Relaxed surfaces of Mn5Ga3 (P63/mcm)

Miller indices refer to the conventional cell with roughly a = 7.4 Å, c = 5.1 Å. A slab's termination, or an adsorbate's site, needn't be the most stable one. Unless it was free, the lattice is the bulk crystal's, which may come from another functional.

A (0001) slab (18 Ga and 30 Mn atoms, net moment 107.5 μB), relaxed in r2SCAN:
48
Lattice="7.2775 0 0 -3.6387 6.3025 0 0 0 29.7478" pbc="T T F"
Mn 0 4.202 7.075
Ga 2.893 0.047 8.275
Ga 5.79 2.482 8.275
Ga 2.233 3.773 8.275
Mn 0.837 1.518 8.599
Mn -2.742 4.819 8.599
Mn 1.906 6.268 8.599
Mn 3.639 2.101 9.549
Mn 0 4.202 9.694
Ga 4.361 0.013 11.015
Mn -0.85 1.477 11.025
Ga 1.47 2.519 11.015
Ga 5.085 3.77 11.015
Mn 2.785 4.828 11.025
Mn -1.935 6.3 11.025
Mn 3.639 2.101 12.259
Mn 0 4.202 12.3
Ga 2.907 0.004 13.58
Mn 5.583 0.002 13.59
Mn 0.849 1.467 13.59
Ga 5.821 2.515 13.58
Ga 2.189 3.783 13.58
Mn 4.484 4.834 13.59
Mn 3.639 2.101 14.866
Mn 0 4.202 14.882
Mn -0.846 1.468 16.158
Ga 1.45 2.519 16.168
Ga -2.182 3.787 16.168
Mn 2.79 4.836 16.158
Mn -1.944 6.301 16.158
Ga 0.732 6.299 16.168
Mn 3.639 2.101 17.447
Mn 0 4.202 17.489
Mn 5.574 0.002 18.723
Mn 0.854 1.474 18.723
Ga -1.447 2.533 18.732
Ga 2.169 3.783 18.732
Mn 4.489 4.826 18.723
Ga -0.722 6.289 18.732
Mn 3.639 2.101 20.053
Mn 0 4.202 20.199
Mn 1.733 0.035 21.149
Mn 6.381 1.484 21.149
Mn 2.802 4.784 21.149
Ga 1.406 2.529 21.473
Ga -2.152 3.82 21.473
Ga 0.745 6.256 21.473
Mn 3.639 2.101 22.673

A (0001) slab (18 Ga and 30 Mn atoms, net moment 108.6 μB), relaxed in r2SCAN with the first 16 atoms held:
48
Lattice="7.2775 0 0 -3.6387 6.3025 0 0 0 28.4588" pbc="T T F"
Mn 3.639 2.101 12.296
Mn 0 4.202 12.296
Ga 2.904 0 13.585
Mn 5.586 0 13.585
Mn 0.846 1.465 13.585
Ga -1.452 2.515 13.585
Ga 2.187 3.788 13.585
Mn -2.793 4.838 13.585
Mn 3.639 2.101 14.874
Mn 0 4.202 14.874
Mn 1.691 0 16.163
Ga 4.374 0 16.163
Mn -0.846 1.465 16.163
Ga 1.452 2.515 16.163
Ga -2.187 3.788 16.163
Mn 2.793 4.838 16.163
Mn 3.639 2.101 6.948
Mn 0 4.202 6.948
Ga 2.88 0 8.222
Ga -1.44 2.495 8.222
Ga 2.199 3.808 8.222
Mn 5.523 0 8.572
Mn 0.877 1.52 8.572
Mn -2.761 4.783 8.572
Mn 3.639 2.101 9.655
Mn 0 4.202 9.655
Mn 1.713 0 11.014
Ga 4.364 0 11.017
Mn -0.857 1.484 11.014
Ga 1.457 2.523 11.017
Ga -2.182 3.779 11.017
Mn 2.782 4.819 11.014
Mn 3.639 2.101 17.475
Mn 0 4.202 17.475
Mn 5.592 0 18.679
Mn 0.843 1.46 18.679
Mn -2.796 4.843 18.679
Ga 2.939 0 18.751
Ga -1.469 2.545 18.751
Ga 2.169 3.757 18.751
Mn 3.639 2.101 20.194
Mn 0 4.202 20.194
Mn 1.704 0 21.077
Mn -0.852 1.476 21.077
Mn 2.787 4.827 21.077
Ga 4.363 0 21.322
Ga 1.457 2.524 21.322
Ga -2.182 3.779 21.322

A (10-11) slab (18 Ga and 30 Mn atoms, net moment 110.7 μB), relaxed in r2SCAN:
48
Lattice="7.2775 0 0 3.6387 8.1428 0 0 0 26.1116" pbc="T T F"
Ga 5.777 2.195 7.329
Mn 0.725 0.593 7.561
Mn 3.441 1.339 7.689
Ga 6.46 7.094 7.758
Mn 9.173 7.664 8.228
Mn 6.934 4.547 8.299
Ga 1.594 2.852 8.535
Mn 4.517 6.289 9.163
Ga 9.448 5.298 9.314
Mn 4.011 3.321 9.441
Mn 6.677 1.974 9.636
Mn 1.859 0.809 10.154
Ga 4.445 0.908 10.193
Mn 7.363 6.588 10.211
Ga 5.885 4.483 10.64
Mn 10.082 7.76 11.09
Mn 8.21 3.672 11.155
Mn 3.519 4.905 11.602
Ga 5.14 6.962 11.658
Ga 2.981 2.45 12.031
Mn 5.606 2.495 12.192
Ga 8.678 6.043 12.436
Mn 7.249 8.136 12.437
Mn 0.861 1.321 12.886
Mn 6.416 5.208 13.226
Ga 5.877 0.486 13.676
Mn 3.667 6.537 13.675
Mn 8.949 4.035 13.92
Ga 4.297 4.079 14.081
Mn 3.759 1.624 14.51
Ga 5.776 7.71 14.454
Mn 6.345 2.857 14.957
Mn 8.112 6.912 15.022
Ga 1.393 2.047 15.471
Ga 2.832 5.621 15.919
Mn 10.831 8.085 15.901
Mn 5.419 5.72 15.957
Mn 7.878 4.555 16.475
Mn 3.266 3.208 16.671
Ga 5.107 1.231 16.797
Mn 2.76 0.24 16.949
Ga 5.684 3.677 17.576
Mn 7.621 1.982 17.812
Mn 9.02 7.008 17.884
Mn 3.836 5.19 18.422
Ga 4.456 7.578 18.354
Mn 6.553 5.936 18.55
Ga 8.777 4.335 18.783

A (10-10) slab (12 Ga and 20 Mn atoms, net moment 72.5 μB), relaxed in r2SCAN:
32
Lattice="5.1559 0 0 0 7.2775 0 0 0 25.6123" pbc="T T F"
Ga 4.93 1.797 7.294
Ga 2.352 5.479 7.294
Mn 2.536 2.946 7.378
Mn 5.114 4.33 7.378
Mn 1.652 0.468 8.389
Mn 4.23 6.808 8.389
Ga 1.039 2.833 9.505
Ga 3.617 4.442 9.505
Mn 3.661 1.809 9.732
Mn 1.084 5.466 9.732
Mn 0.926 0.827 11.097
Mn 3.504 6.449 11.097
Mn 4.877 3.622 11.651
Mn 2.299 3.654 11.651
Ga 3.57 1.448 12.213
Ga 0.992 5.827 12.213
Ga 0.992 2.189 13.376
Ga 3.57 5.087 13.376
Mn 2.299 0.015 13.938
Mn 4.877 7.261 13.938
Mn 3.504 2.81 14.491
Mn 0.926 4.465 14.491
Mn 1.084 1.827 15.856
Mn 3.661 5.448 15.856
Ga 3.617 0.804 16.084
Ga 1.039 6.472 16.084
Mn 4.23 3.169 17.2
Mn 1.652 4.107 17.2
Mn 5.114 0.691 18.211
Mn 2.536 6.585 18.211
Ga 2.352 1.84 18.295
Ga 4.93 5.435 18.295

A (10-12) slab (30 Ga and 50 Mn atoms, net moment 184.2 μB), relaxed in r2SCAN:
80
Lattice="7.2775 0 0 0 13.6187 0 0 0 25.7285" pbc="T T F"
Ga 5.809 1.931 7.208
Ga 5.107 8.74 7.208
Mn 0.182 3.813 7.521
Mn 3.457 10.622 7.521
Mn 0.742 0.883 7.857
Ga 0.81 6.266 7.886
Mn 2.897 7.693 7.857
Ga 2.828 13.075 7.886
Mn 5.455 6.409 8.259
Mn 5.461 13.218 8.259
Mn 3.554 1.818 8.355
Mn 0.084 8.627 8.355
Ga 5.107 3.916 8.788
Mn 2.778 4.976 8.819
Ga 5.809 10.725 8.788
Mn 0.861 11.786 8.819
Ga 1.477 2.805 9.511
Ga 2.161 9.614 9.511
Mn 6.426 1.858 10.032
Mn 7.231 4.872 10.007
Mn 4.49 8.668 10.032
Mn 3.686 11.681 10.007
Mn 1.726 0.487 10.548
Ga 4.359 0.495 10.543
Mn 1.913 7.296 10.548
Ga 6.557 7.304 10.543
Mn 3.713 2.948 10.811
Mn 7.203 9.757 10.811
Mn 4.488 5.931 11.074
Mn 6.428 12.741 11.074
Ga 2.175 4.951 11.423
Ga 1.464 11.76 11.423
Ga 5.843 3.799 11.919
Ga 5.073 10.608 11.919
Mn 0.871 2.822 12.313
Mn 2.768 9.632 12.313
Mn 0.026 5.82 12.483
Mn 3.613 12.629 12.483
Ga 2.945 1.464 12.864
Mn 5.607 1.464 12.864
Ga 0.694 8.273 12.864
Mn 5.309 8.273 12.864
Mn 3.613 3.918 13.245
Mn 0.026 10.727 13.245
Mn 0.871 0.106 13.416
Mn 2.768 6.915 13.416
Ga 5.073 5.939 13.809
Ga 5.843 12.748 13.809
Ga 1.464 4.786 14.306
Ga 2.175 11.596 14.306
Mn 6.428 3.806 14.655
Mn 4.488 10.615 14.655
Mn 7.203 6.79 14.918
Mn 3.713 13.599 14.918
Mn 1.726 2.441 15.181
Ga 4.359 2.433 15.186
Ga 6.557 9.243 15.186
Mn 1.913 9.25 15.181
Mn 6.426 1.07 15.696
Mn 3.686 4.865 15.722
Mn 4.49 7.879 15.696
Mn 7.231 11.675 15.722
Ga 1.477 0.123 16.218
Ga 2.161 6.933 16.218
Mn 0.861 4.761 16.909
Ga 5.809 5.821 16.94
Mn 2.778 11.57 16.909
Ga 5.107 12.631 16.94
Mn 3.554 1.11 17.373
Mn 0.084 7.919 17.373
Mn 5.461 3.329 17.469
Mn 5.455 10.138 17.469
Ga 2.828 3.471 17.842
Ga 0.81 10.281 17.842
Mn 0.742 2.045 17.872
Mn 2.897 8.854 17.872
Mn 3.457 5.924 18.207
Mn 0.182 12.734 18.207
Ga 5.809 0.997 18.52
Ga 5.107 7.807 18.52

A (11-21) slab (24 Ga and 40 Mn atoms, net moment 145.5 μB), relaxed in r2SCAN with the first 26 atoms held:
64
Lattice="8.9188 0 0 0.0115 8.9188 0 0 0 26.2763" pbc="T T F"
Mn 5.906 5.899 11.013
Ga 7.586 4.022 11.209
Ga 4.031 7.58 11.209
Ga 7.891 7.881 11.509
Mn 7.44 1.492 11.652
Mn 1.502 7.438 11.652
Ga 1.051 1.049 11.795
Ga 4.911 1.35 12.095
Ga 1.356 4.909 12.095
Mn 3.036 3.032 12.29
Mn 2.981 0.008 13.138
Mn 0.012 2.981 13.138
Mn 5.906 3.828 13.086
Mn 3.836 5.901 13.086
Mn 8.086 6.006 13.19
Mn 6.016 8.079 13.19
Mn 8.887 8.875 13.986
Ga 7 1.638 14.182
Ga 1.647 6.998 14.182
Ga 1.941 1.939 14.482
Mn 4.471 1.496 14.625
Mn 1.502 4.469 14.625
Ga 4.031 4.026 14.768
Ga 7.891 4.327 15.068
Ga 4.337 7.886 15.068
Mn 6.016 6.009 15.263
Mn 7.08 0.248 7.414
Mn 2.233 0.544 7.593
Ga 0.29 2.286 7.681
Mn 7.734 4.617 7.973
Ga 4.744 1.162 8.182
Ga 1.316 4.87 8.268
Mn 3.076 3.066 8.368
Ga 5.174 4.82 8.519
Mn 4.349 7.393 8.548
Ga 6.927 6.923 8.68
Ga 1.824 7.371 9.028
Mn 7.111 2.288 9.101
Mn 8.908 0.285 9.479
Mn 8.83 5.969 10.113
Mn 6.031 8.904 10.068
Mn 3.057 0.888 10.236
Mn 0.902 3.016 10.221
Mn 3.103 5.19 10.204
Mn 4.987 3.176 10.413
Mn 6.936 8.731 15.864
Mn 8.854 2.1 16.04
Mn 8.82 6.717 16.072
Mn 2.101 8.891 16.055
Mn 5.891 3.003 16.208
Mn 3.092 5.938 16.163
Mn 3.003 2.704 16.797
Mn 4.8 0.7 17.176
Ga 1.18 4.536 17.249
Ga 4.995 4.984 17.597
Mn 7.573 4.514 17.728
Ga 6.749 7.087 17.757
Mn 8.847 8.841 17.909
Ga 1.687 7.038 18.009
Ga 7.167 1.826 18.094
Mn 4.189 7.29 18.303
Ga 2.702 0.702 18.595
Mn 0.759 2.444 18.683
Mn 4.831 2.74 18.862

A (11-22) slab (30 Ga and 50 Mn atoms, net moment 184 μB), relaxed in r2SCAN:
80
Lattice="8.9188 0 0 0 12.605 0 0 0 23.9481" pbc="T T F"
Ga 0.245 0 7.204
Mn 4.64 1.476 7.446
Mn 4.64 11.129 7.446
Ga 8.45 3.794 7.498
Ga 8.45 8.811 7.498
Mn 1.406 2.181 7.602
Mn 5.888 4.202 7.616
Mn 5.888 8.403 7.616
Mn 1.406 10.424 7.602
Ga 3.404 3.773 7.828
Ga 3.404 8.832 7.828
Mn 8.365 6.302 7.916
Mn 3.56 6.302 8.109
Ga 2.732 0 8.248
Mn 7.47 1.455 8.461
Mn 7.47 11.15 8.461
Ga 6.003 6.302 9.122
Mn 1.532 4.793 9.311
Mn 1.532 7.812 9.311
Ga 5.513 2.546 9.688
Ga 5.513 10.059 9.688
Mn 2.926 2.119 9.827
Mn 7.412 4.272 9.837
Mn 7.412 8.333 9.837
Mn 2.926 10.485 9.827
Mn 5.361 0 9.867
Mn 0.614 0 9.973
Ga 0.412 2.537 10.055
Ga 0.412 10.068 10.055
Mn 4.413 4.821 10.463
Mn 4.413 7.784 10.463
Ga 8.844 6.302 10.564
Ga 3.089 0 11.285
Mn 7.496 1.475 11.449
Mn 7.496 11.13 11.449
Ga 2.527 3.783 11.772
Ga 2.527 8.822 11.772
Mn 2.346 6.302 11.938
Mn 4.459 2.058 11.974
Mn 0 4.17 11.974
Mn 6.573 6.302 12.01
Mn 0 8.435 11.974
Mn 4.459 10.547 11.974
Ga 6.392 3.783 12.177
Ga 6.392 8.822 12.177
Mn 1.423 1.475 12.5
Mn 1.423 11.13 12.5
Ga 5.83 0 12.663
Ga 0.075 6.302 13.384
Mn 4.506 4.821 13.485
Mn 4.506 7.784 13.485
Ga 8.507 2.537 13.893
Ga 8.507 10.068 13.893
Mn 8.305 0 13.975
Mn 3.557 0 14.081
Mn 5.992 2.119 14.122
Mn 1.507 4.272 14.111
Mn 1.507 8.333 14.111
Mn 5.992 10.485 14.122
Ga 3.406 2.546 14.26
Ga 3.406 10.059 14.26
Mn 7.387 4.793 14.638
Mn 7.387 7.812 14.638
Ga 2.916 6.302 14.826
Mn 1.449 1.455 15.487
Mn 1.449 11.15 15.487
Ga 6.186 0 15.701
Mn 5.359 6.302 15.839
Mn 0.553 6.302 16.032
Ga 5.515 3.773 16.12
Ga 5.515 8.832 16.12
Mn 7.512 2.181 16.346
Mn 3.031 4.202 16.332
Mn 3.031 8.403 16.332
Mn 7.512 10.424 16.346
Mn 4.279 1.476 16.502
Ga 0.469 3.794 16.451
Ga 0.469 8.811 16.451
Mn 4.279 11.129 16.502
Ga 8.674 0 16.744
